Relaxed structures from a DFT study of Ti at the coincidence interface of Ru(0001) with TiN(001)

They can include metastable forms and reference structures, such as a clean host or a free molecule. Learned potentials proposed many of the starting structures, and made any amorphous part.

A periodic cell (N44Ru95Ti45), relaxed in r2SCAN with the first 38 atoms held:
184
Lattice="-2.7043 9.368 0 -10.8172 0 0 -0.429 -0.5017 21.4518" pbc="T T T"
Ti -2.168 0.465 18.149
N -4.201 0.799 18.135
Ti -6.295 1.341 18.107
N -8.354 1.766 18.148
Ti -3.885 2.95 18.144
N -5.932 3.42 18.097
Ti -7.97 3.885 18.119
Ti -5.561 5.494 18.135
N -7.658 6.037 18.132
Ti -9.691 6.379 18.146
N -5.207 7.596 18.126
Ti -7.274 8.098 18.121
N -9.36 8.602 18.129
N -10.891 -0.011 18.208
Ti -10.409 2.086 18.245
N -1.807 2.53 18.185
N -10.05 4.297 18.181
Ti -12.274 4.745 18.24
N -3.506 5.061 18.154
N -11.797 6.827 18.204
Ti -3.165 7.312 18.187
Ti -11.395 8.887 18.195
Ru -6.598 -0.209 20.249
Ru -7.976 2.171 20.239
Ru -5.228 7.061 20.241
Ru -3.906 0.036 20.282
Ru -2.406 2.287 20.295
Ru -9.383 4.516 20.277
Ru -3.836 4.66 20.254
Ru -7.951 6.779 20.281
Ru -1.024 -0.087 20.388
Ru -5.298 2.245 20.419
Ru -6.622 4.506 20.42
Ru -10.725 6.883 20.445
Ru -9.309 -0.116 20.604
Ru -13.286 6.917 20.571
Ru -10.657 2.24 20.667
Ru -11.979 4.565 20.661
Ru -4.792 1.169 0.984
Ru -2.084 1.169 1.026
Ru -6.155 3.494 1.038
Ru -3.439 3.522 1.038
Ru -7.499 5.827 1.01
Ru -4.794 5.883 1.013
Ru -8.834 8.167 0.998
Ru -6.151 8.226 0.952
Ru -7.465 1.162 1.065
Ru -8.821 3.524 1.119
Ru -10.176 5.869 1.144
Ru -2.12 5.856 1.148
Ru -3.458 8.196 1.063
Ru -10.215 1.177 1.201
Ru -11.59 3.507 1.193
Ru -11.552 8.209 1.182
Ru -8.845 0.395 3.25
Ru -6.128 0.38 3.163
Ru -3.437 0.382 3.169
Ru -0.761 0.376 3.227
Ru -7.488 2.72 3.182
Ru -4.783 2.723 3.18
Ru -2.115 2.71 3.205
Ru -8.839 5.075 3.192
Ru -6.13 5.072 3.176
Ru -3.462 5.064 3.188
Ru -12.924 7.416 3.249
Ru -10.191 7.42 3.21
Ru -7.481 7.416 3.155
Ru -4.805 7.417 3.174
Ru -10.199 2.742 3.254
Ru -11.555 5.078 3.252
Ru -7.503 1.161 5.33
Ru -4.769 1.164 5.299
Ru -8.853 3.511 5.344
Ru -6.137 3.495 5.288
Ru -7.496 5.847 5.284
Ru -4.759 5.862 5.334
Ru -8.85 8.183 5.295
Ru -6.126 8.211 5.31
Ru -10.202 1.165 5.37
Ru -2.084 1.16 5.383
Ru -11.566 3.502 5.363
Ru -3.419 3.519 5.364
Ru -2.099 5.845 5.362
Ru -10.207 5.861 5.354
Ru -11.562 8.208 5.364
Ru -3.442 8.195 5.394
Ru -6.109 5.067 7.345
Ru -6.145 0.373 7.358
Ru -7.52 2.714 7.392
Ru -4.759 2.719 7.41
Ru -8.877 5.058 7.417
Ru -7.485 7.409 7.35
Ru -3.409 0.373 7.517
Ru -0.73 0.376 7.543
Ru -2.088 2.692 7.532
Ru -10.187 2.752 7.518
Ru -11.536 5.078 7.496
Ru -3.443 5.066 7.528
Ru -12.89 7.401 7.536
Ru -10.242 7.417 7.475
Ru -4.811 7.398 7.522
Ru -8.866 0.41 7.554
Ru -6.158 3.522 9.338
Ru -7.474 5.836 9.326
Ru -4.839 1.144 9.438
Ru -8.849 8.202 9.389
Ru -7.414 1.216 9.542
Ru -11.481 3.551 9.56
Ru -2.017 5.769 9.614
Ti -3.399 7.952 9.606
Ru -6.327 8.164 9.64
Ru -10.164 1.317 9.7
Ru -8.75 3.57 9.745
Ru -4.91 5.762 9.745
Ru -2.053 0.95 9.797
Ru -3.487 3.424 9.754
Ru -10.163 5.915 9.753
Ru -11.496 8.315 9.762
Ti -7.714 6.047 11.743
Ti -4.143 0.819 11.82
N -6.322 1.296 11.806
Ti -5.851 3.38 11.775
N -8.082 3.82 11.82
N -5.518 5.584 11.832
N -9.779 6.35 11.849
N -7.24 8.129 11.808
Ti -9.426 8.61 11.816
Ti -10.839 0.025 11.942
N -2.094 0.509 11.888
Ti -8.433 1.736 11.855
N -10.47 2.082 11.872
Ti -1.747 2.618 11.864
N -3.802 3.055 11.853
Ti -10.169 4.239 11.879
N -12.214 4.717 11.897
Ti -3.435 5.175 11.863
Ti -11.857 6.799 11.877
N -3.132 7.36 11.89
Ti -5.161 7.665 11.91
N -11.465 8.896 11.873
N -4.211 0.874 13.919
Ti -6.301 1.318 13.93
N -8.388 1.718 13.947
Ti -3.829 3.001 13.944
N -5.936 3.426 13.894
Ti -8.02 3.875 13.903
Ti -5.571 5.52 13.916
N -7.654 5.976 13.899
Ti -9.743 6.388 13.941
Ti -7.294 8.093 13.932
N -9.368 8.53 13.922
N -10.841 0.024 13.987
Ti -2.121 0.48 13.966
Ti -10.479 2.128 13.987
N -1.746 2.58 13.971
N -10.114 4.268 13.969
Ti -12.203 4.711 13.991
N -3.47 5.137 13.961
N -11.832 6.826 13.968
Ti -3.102 7.285 13.985
N -5.196 7.687 13.96
Ti -11.451 8.92 13.973
Ti -4.21 0.832 16.025
N -6.298 1.297 16.034
N -3.843 2.986 16.048
Ti -5.929 3.418 16.01
N -8.019 3.856 16.031
N -5.566 5.543 16.036
Ti -7.649 6.004 16.023
Ti -5.191 7.646 16.043
N -7.286 8.104 16.036
Ti -9.371 8.566 16.036
Ti -10.841 0.026 16.081
N -2.119 0.437 16.065
Ti -8.389 1.731 16.055
N -10.479 2.147 16.108
Ti -1.745 2.593 16.096
Ti -10.115 4.252 16.093
N -12.194 4.695 16.112
Ti -3.476 5.121 16.067
N -9.74 6.405 16.056
Ti -11.83 6.809 16.08
N -3.098 7.248 16.1
N -11.464 8.96 16.087

A periodic cell (N44Ru95Ti45), relaxed in r2SCAN with the first 38 atoms held:
184
Lattice="-2.7043 9.368 0 -10.8172 0 0 -0.429 -0.5017 21.4518" pbc="T T T"
Ti -2.168 0.465 18.149
N -4.201 0.799 18.135
Ti -6.295 1.341 18.107
N -8.354 1.766 18.148
Ti -3.885 2.95 18.144
N -5.932 3.42 18.097
Ti -7.97 3.885 18.119
Ti -5.561 5.494 18.135
N -7.658 6.037 18.132
Ti -9.691 6.379 18.146
N -5.207 7.596 18.126
Ti -7.274 8.098 18.121
N -9.36 8.602 18.129
N -10.891 -0.011 18.208
Ti -10.409 2.086 18.245
N -1.807 2.53 18.185
N -10.05 4.297 18.181
Ti -12.274 4.745 18.24
N -3.506 5.061 18.154
N -11.797 6.827 18.204
Ti -3.165 7.312 18.187
Ti -11.395 8.887 18.195
Ru -6.598 -0.209 20.249
Ru -7.976 2.171 20.239
Ru -5.228 7.061 20.241
Ru -3.906 0.036 20.282
Ru -2.406 2.287 20.295
Ru -9.383 4.516 20.277
Ru -3.836 4.66 20.254
Ru -7.951 6.779 20.281
Ru -1.024 -0.087 20.388
Ru -5.298 2.245 20.419
Ru -6.622 4.506 20.42
Ru -10.725 6.883 20.445
Ru -9.309 -0.116 20.604
Ru -13.286 6.917 20.571
Ru -10.657 2.24 20.667
Ru -11.979 4.565 20.661
Ru -4.793 1.171 0.982
Ru -2.08 1.171 1.02
Ru -6.155 3.498 1.043
Ru -3.439 3.53 1.037
Ru -7.502 5.832 1.007
Ru -4.792 5.888 1.01
Ru -8.834 8.171 0.997
Ru -6.153 8.23 0.951
Ru -7.466 1.167 1.065
Ru -8.823 3.529 1.12
Ru -10.176 5.875 1.145
Ru -3.456 8.202 1.065
Ru -10.216 1.182 1.204
Ru -11.589 3.512 1.201
Ru -2.123 5.857 1.15
Ru -11.552 8.216 1.182
Ru -6.13 0.386 3.162
Ru -3.438 0.393 3.166
Ru -0.758 0.382 3.232
Ru -7.489 2.73 3.183
Ru -4.789 2.731 3.167
Ru -2.112 2.717 3.201
Ru -11.556 5.085 3.246
Ru -8.841 5.081 3.194
Ru -6.132 5.08 3.166
Ru -3.46 5.071 3.213
Ru -12.928 7.43 3.241
Ru -10.195 7.428 3.213
Ru -7.482 7.424 3.158
Ru -4.806 7.428 3.157
Ru -8.847 0.405 3.253
Ru -10.201 2.745 3.265
Ru -7.503 1.175 5.328
Ru -4.775 1.174 5.29
Ru -8.853 3.519 5.347
Ru -6.131 3.513 5.293
Ru -3.413 3.524 5.346
Ru -7.497 5.856 5.279
Ru -4.771 5.886 5.325
Ru -8.853 8.192 5.293
Ru -6.12 8.218 5.314
Ru -10.217 1.175 5.388
Ru -2.076 1.176 5.379
Ru -11.576 3.523 5.376
Ru -10.21 5.871 5.36
Ru -2.094 5.87 5.356
Ru -11.571 8.213 5.38
Ru -3.438 8.193 5.39
Ru -7.479 7.418 7.343
Ru -6.146 0.386 7.357
Ru -7.513 2.727 7.394
Ru -4.771 2.73 7.403
Ru -8.874 5.071 7.42
Ru -6.123 5.082 7.351
Ru -3.427 0.395 7.496
Ru -2.065 2.702 7.544
Ru -10.201 2.773 7.535
Ru -11.52 5.089 7.512
Ru -10.238 7.435 7.477
Ru -4.802 7.446 7.53
Ru -8.864 0.422 7.552
Ru -0.732 0.365 7.597
Ti -3.437 5.083 7.593
Ru -12.903 7.445 7.574
Ru -6.144 3.536 9.338
Ru -7.491 5.867 9.33
Ru -4.855 1.173 9.433
Ru -8.826 8.213 9.39
Ru -7.41 1.22 9.546
Ru -11.516 3.586 9.581
Ru -2.015 5.835 9.625
Ru -6.296 8.185 9.617
Ru -10.171 1.322 9.718
Ru -8.746 3.581 9.725
Ru -4.954 5.832 9.744
Ru -3.406 8.033 9.731
Ru -2.081 1.03 9.759
Ru -3.476 3.386 9.78
Ru -10.137 5.931 9.767
Ru -11.521 8.319 9.762
Ti -4.143 0.803 11.825
N -6.323 1.286 11.804
Ti -5.853 3.376 11.775
N -8.073 3.813 11.824
N -5.507 5.572 11.848
Ti -7.709 6.019 11.767
N -7.234 8.123 11.806
Ti -9.43 8.594 11.804
Ti -10.858 0.014 11.877
N -2.103 0.514 11.882
Ti -8.433 1.733 11.855
N -10.469 2.075 11.872
Ti -1.741 2.611 11.879
N -3.805 3.05 11.872
Ti -10.155 4.227 11.879
N -12.206 4.702 11.888
Ti -3.438 5.152 11.853
N -9.77 6.345 11.857
Ti -11.829 6.775 11.893
N -3.111 7.314 11.866
Ti -5.148 7.654 11.87
N -11.469 8.88 11.878
N -4.21 0.865 13.918
Ti -6.302 1.303 13.929
N -8.388 1.71 13.946
Ti -3.831 2.997 13.946
N -5.935 3.419 13.897
Ti -8.017 3.866 13.914
Ti -5.561 5.522 13.921
N -7.649 5.969 13.902
Ti -9.739 6.387 13.946
N -5.191 7.68 13.947
Ti -7.285 8.085 13.928
N -9.367 8.523 13.918
N -10.842 0.011 13.971
Ti -2.115 0.467 13.967
Ti -10.478 2.107 13.986
N -1.744 2.572 13.975
N -10.109 4.26 13.969
Ti -12.201 4.698 13.993
N -3.466 5.129 13.96
N -11.829 6.818 13.968
Ti -3.1 7.283 13.984
Ti -11.463 8.915 13.966
Ti -4.208 0.826 16.022
N -6.297 1.294 16.034
N -3.842 2.982 16.05
Ti -5.928 3.413 16.012
N -8.018 3.852 16.033
N -5.563 5.54 16.037
Ti -7.648 6.003 16.019
Ti -5.191 7.644 16.044
N -7.284 8.101 16.035
Ti -9.369 8.565 16.035
Ti -10.843 0.023 16.081
N -2.118 0.432 16.066
Ti -8.389 1.726 16.053
N -10.479 2.141 16.107
Ti -1.744 2.59 16.094
Ti -10.114 4.245 16.091
N -12.192 4.692 16.112
Ti -3.474 5.116 16.066
N -9.739 6.401 16.058
Ti -11.824 6.805 16.077
N -3.097 7.245 16.089
N -11.464 8.956 16.085

A periodic cell (N44Ru95Ti45), relaxed in r2SCAN with the first 38 atoms held:
184
Lattice="-2.7043 9.368 0 -10.8172 0 0 -0.429 -0.5017 21.4518" pbc="T T T"
Ti -2.168 0.465 18.149
N -4.201 0.799 18.135
Ti -6.295 1.341 18.107
N -8.354 1.766 18.148
Ti -3.885 2.95 18.144
N -5.932 3.42 18.097
Ti -7.97 3.885 18.119
Ti -5.561 5.494 18.135
N -7.658 6.037 18.132
Ti -9.691 6.379 18.146
N -5.207 7.596 18.126
Ti -7.274 8.098 18.121
N -9.36 8.602 18.129
N -10.891 -0.011 18.208
Ti -10.409 2.086 18.245
N -1.807 2.53 18.185
N -10.05 4.297 18.181
Ti -12.274 4.745 18.24
N -3.506 5.061 18.154
N -11.797 6.827 18.204
Ti -3.165 7.312 18.187
Ti -11.395 8.887 18.195
Ru -6.598 -0.209 20.249
Ru -7.976 2.171 20.239
Ru -5.228 7.061 20.241
Ru -3.906 0.036 20.282
Ru -2.406 2.287 20.295
Ru -9.383 4.516 20.277
Ru -3.836 4.66 20.254
Ru -7.951 6.779 20.281
Ru -1.024 -0.087 20.388
Ru -5.298 2.245 20.419
Ru -6.622 4.506 20.42
Ru -10.725 6.883 20.445
Ru -9.309 -0.116 20.604
Ru -13.286 6.917 20.571
Ru -10.657 2.24 20.667
Ru -11.979 4.565 20.661
Ru -4.796 1.17 0.983
Ru -2.083 1.174 1.025
Ru -6.158 3.5 1.042
Ru -3.444 3.526 1.045
Ru -7.499 5.828 1.014
Ru -4.799 5.887 1.011
Ru -8.838 8.173 0.998
Ru -6.154 8.224 0.964
Ru -7.468 1.166 1.064
Ru -8.826 3.529 1.126
Ru -10.18 5.875 1.146
Ru -2.121 5.86 1.146
Ru -3.459 8.205 1.056
Ru -10.22 1.182 1.204
Ru -11.591 3.51 1.198
Ru -11.556 8.213 1.185
Ru -6.134 0.389 3.161
Ru -3.443 0.388 3.17
Ru -0.763 0.387 3.232
Ru -7.496 2.729 3.181
Ru -4.786 2.733 3.168
Ru -2.121 2.718 3.213
Ru -8.848 5.079 3.19
Ru -6.137 5.082 3.199
Ru -3.466 5.064 3.183
Ru -10.201 7.428 3.218
Ru -7.481 7.429 3.15
Ru -4.815 7.431 3.159
Ru -8.853 0.402 3.253
Ru -10.204 2.747 3.266
Ru -11.562 5.089 3.256
Ru -12.928 7.425 3.252
Ru -7.508 1.173 5.332
Ru -4.781 1.174 5.294
Ru -6.15 3.507 5.29
Ru -7.514 5.851 5.278
Ru -4.774 5.882 5.326
Ru -8.856 8.199 5.295
Ru -6.13 8.202 5.33
Ru -10.224 1.176 5.388
Ru -2.082 1.175 5.38
Ru -11.576 3.517 5.369
Ru -8.857 3.526 5.358
Ru -3.434 3.534 5.368
Ru -10.213 5.871 5.363
Ru -2.102 5.868 5.367
Ru -11.574 8.211 5.385
Ru -3.449 8.213 5.375
Ru -6.149 0.387 7.362
Ru -7.539 2.713 7.41
Ru -4.759 2.725 7.414
Ru -8.892 5.073 7.439
Ti -6.091 5.087 7.382
Ru -7.495 7.419 7.362
Ru -8.87 0.429 7.545
Ru -3.431 0.394 7.496
Ru -2.098 2.714 7.539
Ru -10.201 2.767 7.53
Ru -11.546 5.108 7.509
Ru -3.422 5.062 7.518
Ru -10.235 7.434 7.484
Ru -4.8 7.455 7.528
Ru -0.734 0.372 7.598
Ru -12.914 7.432 7.554
Ru -7.439 5.829 9.349
Ru -4.847 1.169 9.439
Ru -6.158 3.566 9.354
Ru -8.833 8.221 9.4
Ru -7.416 1.212 9.545
Ru -11.508 3.591 9.574
Ru -2.02 5.867 9.576
Ru -6.303 8.179 9.623
Ru -10.192 1.321 9.72
Ru -3.491 3.438 9.747
Ru -8.749 3.59 9.731
Ru -4.853 5.83 9.72
Ru -3.394 8.089 9.708
Ru -2.088 1.038 9.762
Ru -10.179 5.936 9.764
Ru -11.534 8.31 9.752
Ti -4.139 0.8 11.823
N -6.318 1.289 11.799
Ti -5.848 3.364 11.778
N -8.079 3.807 11.816
N -5.502 5.578 11.827
Ti -7.715 6.04 11.761
N -7.233 8.12 11.791
Ti -9.437 8.594 11.809
Ti -10.848 0.008 11.889
N -2.101 0.512 11.877
Ti -8.432 1.729 11.85
N -10.467 2.07 11.868
Ti -1.747 2.615 11.866
N -3.8 3.049 11.851
Ti -10.157 4.228 11.882
N -12.195 4.687 11.925
Ti -3.417 5.16 11.868
N -9.77 6.346 11.854
Ti -11.833 6.766 11.898
N -3.104 7.307 11.878
Ti -5.133 7.644 11.859
N -11.47 8.874 11.874
N -4.209 0.865 13.915
Ti -6.302 1.301 13.926
N -8.385 1.708 13.944
Ti -3.828 2.995 13.944
N -5.932 3.42 13.886
Ti -8.012 3.866 13.903
Ti -5.565 5.522 13.906
N -7.647 5.968 13.89
Ti -9.736 6.386 13.948
N -5.189 7.679 13.942
Ti -7.28 8.088 13.925
N -9.365 8.523 13.917
N -10.841 0.009 13.973
Ti -2.115 0.466 13.962
Ti -10.477 2.107 13.985
N -1.743 2.568 13.973
N -10.107 4.259 13.971
Ti -12.196 4.694 14.001
N -3.465 5.127 13.962
N -11.827 6.817 13.974
Ti -3.1 7.281 13.99
Ti -11.459 8.914 13.971
Ti -4.206 0.825 16.018
N -6.296 1.294 16.032
N -3.841 2.981 16.047
Ti -5.928 3.414 16.006
N -8.017 3.851 16.03
N -5.563 5.54 16.033
Ti -7.645 6.004 16.016
Ti -5.191 7.643 16.044
N -7.282 8.1 16.032
Ti -9.368 8.565 16.032
Ti -10.842 0.023 16.08
N -2.117 0.431 16.064
Ti -8.387 1.725 16.053
N -10.477 2.14 16.106
Ti -1.744 2.588 16.096
Ti -10.11 4.244 16.093
N -12.19 4.69 16.116
Ti -3.476 5.116 16.065
N -9.737 6.401 16.057
Ti -11.824 6.804 16.079
N -3.097 7.244 16.093
N -11.462 8.956 16.086

A slab (N44Ru95Ti45), relaxed in r2SCAN with the first 38 atoms held:
184
Lattice="-2.7043 9.368 0 -10.8172 0 0 0 0 32.19" pbc="T T F"
N -4.201 0.799 12.841
Ti -6.295 1.341 12.812
Ti -3.885 2.95 12.849
N -5.932 3.42 12.803
Ti -7.97 3.885 12.824
Ti -5.561 5.494 12.841
N -7.658 6.037 12.838
N -5.207 7.596 12.832
Ti -7.274 8.098 12.827
N -9.36 8.602 12.834
Ti -2.168 0.465 12.855
N -8.354 1.766 12.853
N -1.807 2.53 12.89
N -10.05 4.297 12.887
Ti -1.456 4.745 12.945
N -3.506 5.061 12.86
Ti -9.691 6.379 12.852
N -11.797 6.827 12.91
Ti -3.165 7.312 12.892
Ti -11.395 8.887 12.901
N -2.778 9.357 12.914
Ti -10.409 2.086 12.95
Ru -7.976 2.171 14.945
Ru -5.228 7.061 14.946
Ru -3.906 0.036 14.987
Ru -2.406 2.287 15.001
Ru -9.383 4.516 14.982
Ru -3.836 4.66 14.959
Ru -7.951 6.779 14.987
Ru -9.302 9.159 14.955
Ru -5.298 2.245 15.125
Ru -6.622 4.506 15.125
Ru -3.728 9.281 15.093
Ru -10.725 6.883 15.151
Ru -2.468 6.917 15.277
Ru -12.013 9.252 15.31
Ru -10.657 2.24 15.373
Ru -11.979 4.565 15.367
N -2.115 0.434 6.516
N -6.299 1.29 6.502
N -10.48 2.142 6.518
N -3.836 2.989 6.509
N -8.023 3.845 6.506
N -1.379 4.692 6.52
N -5.558 5.545 6.503
N -9.744 6.399 6.513
N -3.099 7.245 6.52
N -7.282 8.102 6.501
N -11.465 8.956 6.518
Ti -0.028 0.012 6.684
Ti -4.201 0.86 6.661
Ti -8.398 1.716 6.674
Ti -1.742 2.567 6.682
Ti -5.929 3.415 6.654
Ti -10.115 4.267 6.681
Ti -3.462 5.119 6.676
Ti -7.658 5.972 6.661
Ti -11.831 6.822 6.683
Ti -5.185 7.672 6.668
Ti -9.378 8.53 6.667
N -4.208 0.861 8.631
Ti -6.301 1.29 8.649
N -8.392 1.713 8.649
N -5.929 3.417 8.622
Ti -5.556 5.543 8.648
N -7.65 5.972 8.63
N -5.189 7.675 8.641
Ti -7.281 8.1 8.648
N -9.373 8.527 8.639
N -0.027 0.012 8.661
Ti -2.117 0.436 8.665
Ti -10.481 2.137 8.674
N -1.746 2.568 8.664
Ti -3.837 2.987 8.655
Ti -8.022 3.848 8.653
N -10.112 4.267 8.662
Ti -1.377 4.697 8.676
N -3.466 5.121 8.652
Ti -9.741 6.398 8.662
N -11.831 6.823 8.659
Ti -3.099 7.254 8.673
Ti -11.465 8.948 8.671
Ti -4.198 0.841 10.708
Ti -8.397 1.725 10.735
Ti -5.926 3.421 10.699
Ti -3.467 5.105 10.739
Ti -7.655 5.995 10.707
Ti -5.185 7.648 10.725
Ti -9.379 8.552 10.721
Ti -0.029 0.018 10.756
N -2.116 0.432 10.781
N -6.299 1.293 10.754
N -10.481 2.142 10.818
Ti -1.742 2.576 10.768
N -3.837 2.981 10.77
N -8.021 3.853 10.761
Ti -10.118 4.257 10.772
N -1.377 4.692 10.819
N -5.56 5.541 10.761
N -9.742 6.402 10.78
Ti -11.83 6.813 10.754
N -3.097 7.245 10.801
N -7.282 8.102 10.755
N -11.467 8.955 10.802
Ru -6.585 7.725 17.116
Ru -7.892 0.667 17.224
Ru -5.228 0.672 17.151
Ru -2.516 0.669 17.175
Ru -6.589 2.997 17.207
Ru -3.878 3.024 17.204
Ru -7.926 5.327 17.176
Ru -5.23 5.383 17.167
Ru -9.263 7.672 17.159
Ru -3.893 7.699 17.21
Ru -9.245 3.03 17.275
Ru -10.596 5.372 17.3
Ru -2.55 5.351 17.303
Ru -11.974 7.711 17.338
Ru -10.643 0.677 17.353
Ru -1.202 3.009 17.351
Ru -5.227 2.23 19.332
Ru -6.573 4.578 19.344
Ru -3.901 4.57 19.342
Ru -7.919 6.916 19.325
Ru -5.248 6.922 19.323
Ru -9.268 9.245 19.33
Ru -6.584 9.256 19.326
Ru -10.621 2.249 19.397
Ru -7.922 2.225 19.355
Ru -2.555 2.22 19.354
Ru -11.985 4.589 19.397
Ru -9.27 4.577 19.373
Ru -10.617 6.921 19.378
Ru -2.537 6.924 19.378
Ru -11.97 9.272 19.396
Ru -3.898 9.25 19.362
Ru -10.642 0.672 21.508
Ru -7.919 0.673 21.512
Ru -5.22 0.67 21.467
Ru -2.534 0.672 21.493
Ru -9.276 3.016 21.524
Ru -6.574 3.022 21.475
Ru -3.881 3.017 21.521
Ru -1.182 3.016 21.491
Ru -10.634 5.355 21.527
Ru -7.92 5.359 21.496
Ru -5.235 5.358 21.488
Ru -2.528 5.353 21.492
Ru -11.983 7.696 21.515
Ru -9.271 7.696 21.494
Ru -6.582 7.704 21.487
Ru -3.884 7.697 21.495
Ru -10.635 2.236 23.642
Ru -7.926 2.233 23.634
Ru -5.221 2.235 23.647
Ru -2.536 2.242 23.647
Ru -9.277 4.578 23.648
Ru -3.878 4.567 23.643
Ru -10.63 6.917 23.645
Ru -7.927 6.918 23.644
Ru -5.234 6.92 23.634
Ru -2.527 6.92 23.639
Ru -11.985 9.262 23.637
Ru -9.279 9.254 23.635
Ru -6.583 9.268 23.65
Ru -3.878 9.257 23.637
Ru -11.997 4.571 23.664
Ru -6.573 4.571 23.663
Ru -5.254 0.628 25.69
Ru -2.498 0.637 25.688
Ru -10.644 0.676 25.674
Ru -7.915 0.668 25.679
Ru -9.282 3.016 25.694
Ru -6.627 3.009 25.693
Ru -1.122 3.013 25.692
Ru -7.91 5.35 25.702
Ru -10.657 5.36 25.702
Ru -5.259 5.39 25.693
Ru -2.486 5.402 25.692
Ru -11.985 7.685 25.685
Ru -9.279 7.705 25.69
Ru -6.575 7.704 25.701
Ru -3.884 7.694 25.678
Ti -3.88 3.016 25.78

A slab (N44Ru95Ti45), relaxed in r2SCAN with the first 38 atoms held:
184
Lattice="-2.7043 9.368 0 -10.8172 0 0 0 0 32.19" pbc="T T F"
N -4.201 0.799 12.841
Ti -6.295 1.341 12.812
Ti -3.885 2.95 12.849
N -5.932 3.42 12.803
Ti -7.97 3.885 12.824
Ti -5.561 5.494 12.841
N -7.658 6.037 12.838
N -5.207 7.596 12.832
Ti -7.274 8.098 12.827
N -9.36 8.602 12.834
Ti -2.168 0.465 12.855
N -8.354 1.766 12.853
N -1.807 2.53 12.89
N -10.05 4.297 12.887
Ti -1.456 4.745 12.945
N -3.506 5.061 12.86
Ti -9.691 6.379 12.852
N -11.797 6.827 12.91
Ti -3.165 7.312 12.892
Ti -11.395 8.887 12.901
N -2.778 9.357 12.914
Ti -10.409 2.086 12.95
Ru -7.976 2.171 14.945
Ru -5.228 7.061 14.946
Ru -3.906 0.036 14.987
Ru -2.406 2.287 15.001
Ru -9.383 4.516 14.982
Ru -3.836 4.66 14.959
Ru -7.951 6.779 14.987
Ru -9.302 9.159 14.955
Ru -5.298 2.245 15.125
Ru -6.622 4.506 15.125
Ru -3.728 9.281 15.093
Ru -10.725 6.883 15.151
Ru -2.468 6.917 15.277
Ru -12.013 9.252 15.31
Ru -10.657 2.24 15.373
Ru -11.979 4.565 15.367
N -2.115 0.437 6.516
N -6.299 1.293 6.502
N -10.48 2.145 6.518
N -3.835 2.992 6.509
N -8.022 3.848 6.506
N -1.379 4.695 6.52
N -5.558 5.548 6.503
N -9.743 6.402 6.513
N -3.098 7.248 6.519
N -7.281 8.105 6.501
N -11.465 8.959 6.518
Ti -0.028 0.016 6.684
Ti -4.2 0.863 6.661
Ti -8.397 1.72 6.674
Ti -1.742 2.571 6.682
Ti -5.929 3.418 6.654
Ti -10.115 4.27 6.681
Ti -3.461 5.122 6.676
Ti -7.658 5.975 6.661
Ti -11.83 6.826 6.683
Ti -5.184 7.675 6.668
Ti -9.378 8.534 6.667
N -4.208 0.864 8.631
Ti -6.301 1.293 8.649
N -8.392 1.715 8.649
N -5.929 3.419 8.622
Ti -5.556 5.545 8.648
N -7.65 5.974 8.631
N -5.189 7.677 8.641
Ti -7.281 8.102 8.648
N -9.373 8.529 8.639
N -0.027 0.015 8.661
Ti -2.117 0.439 8.665
Ti -10.481 2.139 8.674
N -1.746 2.57 8.664
Ti -3.837 2.989 8.656
Ti -8.022 3.85 8.653
N -10.112 4.269 8.662
Ti -1.377 4.7 8.677
N -3.466 5.124 8.652
Ti -9.741 6.401 8.662
N -11.831 6.825 8.659
Ti -3.098 7.257 8.673
Ti -11.465 8.951 8.671
Ti -4.198 0.843 10.709
Ti -8.397 1.727 10.736
Ti -5.926 3.422 10.7
Ti -3.467 5.107 10.739
Ti -7.655 5.997 10.707
Ti -5.184 7.649 10.725
Ti -9.378 8.553 10.721
Ti -0.029 0.019 10.756
N -2.116 0.433 10.781
N -6.298 1.294 10.753
N -10.481 2.143 10.818
Ti -1.742 2.577 10.769
N -3.837 2.982 10.77
N -8.021 3.854 10.761
Ti -10.118 4.259 10.772
N -1.377 4.693 10.819
N -5.56 5.542 10.761
N -9.742 6.403 10.78
Ti -11.83 6.815 10.754
N -3.097 7.246 10.8
N -7.282 8.103 10.756
N -11.467 8.956 10.803
Ru -5.223 0.673 17.148
Ru -6.584 7.724 17.113
Ru -7.893 0.664 17.228
Ru -2.516 0.669 17.17
Ru -6.585 2.997 17.204
Ru -3.875 3.022 17.189
Ru -7.925 5.326 17.175
Ru -5.228 5.382 17.166
Ru -9.263 7.671 17.167
Ru -3.891 7.696 17.218
Ru -9.245 3.027 17.279
Ru -1.201 3.005 17.349
Ru -2.552 5.349 17.299
Ru -10.592 5.369 17.295
Ru -11.974 7.713 17.341
Ru -10.638 0.677 17.358
Ru -7.92 2.226 19.35
Ru -5.221 2.228 19.33
Ru -6.569 4.576 19.334
Ru -3.899 4.564 19.339
Ru -7.916 6.914 19.322
Ru -5.243 6.918 19.325
Ru -9.26 9.242 19.324
Ru -6.581 9.253 19.316
Ru -2.553 2.217 19.351
Ru -10.619 2.251 19.394
Ru -11.983 4.587 19.385
Ru -9.265 4.572 19.371
Ru -10.609 6.918 19.37
Ru -2.541 6.918 19.372
Ru -3.902 9.249 19.357
Ru -11.966 9.266 19.418
Ru -10.643 0.668 21.49
Ru -7.908 0.673 21.495
Ru -5.221 0.67 21.476
Ru -2.524 0.671 21.503
Ru -9.273 2.998 21.524
Ru -6.57 3.013 21.482
Ru -3.875 3.009 21.507
Ru -1.176 3.012 21.503
Ru -10.628 5.352 21.519
Ru -7.918 5.355 21.489
Ru -5.226 5.357 21.495
Ru -2.528 5.353 21.497
Ru -11.982 7.682 21.493
Ru -9.276 7.701 21.491
Ru -6.576 7.698 21.482
Ru -3.872 7.7 21.497
Ru -7.921 2.249 23.645
Ru -5.225 2.228 23.648
Ru -2.521 2.228 23.648
Ru -9.275 4.568 23.643
Ru -6.573 4.567 23.643
Ru -3.873 4.568 23.642
Ru -10.611 6.909 23.647
Ru -7.928 6.916 23.632
Ru -5.224 6.909 23.633
Ru -9.256 9.244 23.641
Ru -3.894 9.248 23.648
Ru -6.578 9.255 23.644
Ru -10.634 2.245 23.655
Ru -11.989 4.572 23.657
Ru -2.537 6.902 23.651
Ti -11.98 9.258 23.704
Ru -10.64 0.666 25.698
Ru -7.913 0.668 25.696
Ru -5.215 0.663 25.685
Ru -2.53 0.663 25.689
Ru -9.277 3.011 25.685
Ru -6.57 3.023 25.689
Ru -3.877 3.009 25.693
Ru -1.166 3.012 25.691
Ru -10.617 5.349 25.689
Ru -2.531 5.348 25.687
Ru -7.925 5.353 25.685
Ru -5.226 5.351 25.686
Ru -11.982 7.68 25.697
Ru -9.268 7.687 25.682
Ru -6.573 7.681 25.685
Ru -3.881 7.689 25.679
